Relaxed surfaces of Hf6C2N5 (R-3m)

Miller indices refer to the conventional cell with roughly a = 3.3 Å, c = 49.1 Å. A slab's termination, or an adsorbate's site, needn't be the most stable one. Unless it was free, the lattice is the bulk crystal's, which may come from another functional.

A (0001) slab (2 C, 6 Hf and 5 N atoms), relaxed in r2SCAN:
13
Lattice="3.335 0 0 -1.6675 2.8882 0 0 0 29.7802" pbc="T T F"
N 0 0 7.432
Hf 1.668 0.963 8.121
C 0 1.925 9.835
Hf 0 0 10.823
N 1.668 0.963 12.429
Hf 0 1.925 13.588
N 0 0 14.89
Hf 1.668 0.963 16.193
N 0 1.925 17.351
Hf 0 0 18.958
C 1.668 0.963 19.945
Hf 0 1.925 21.659
N 0 0 22.348
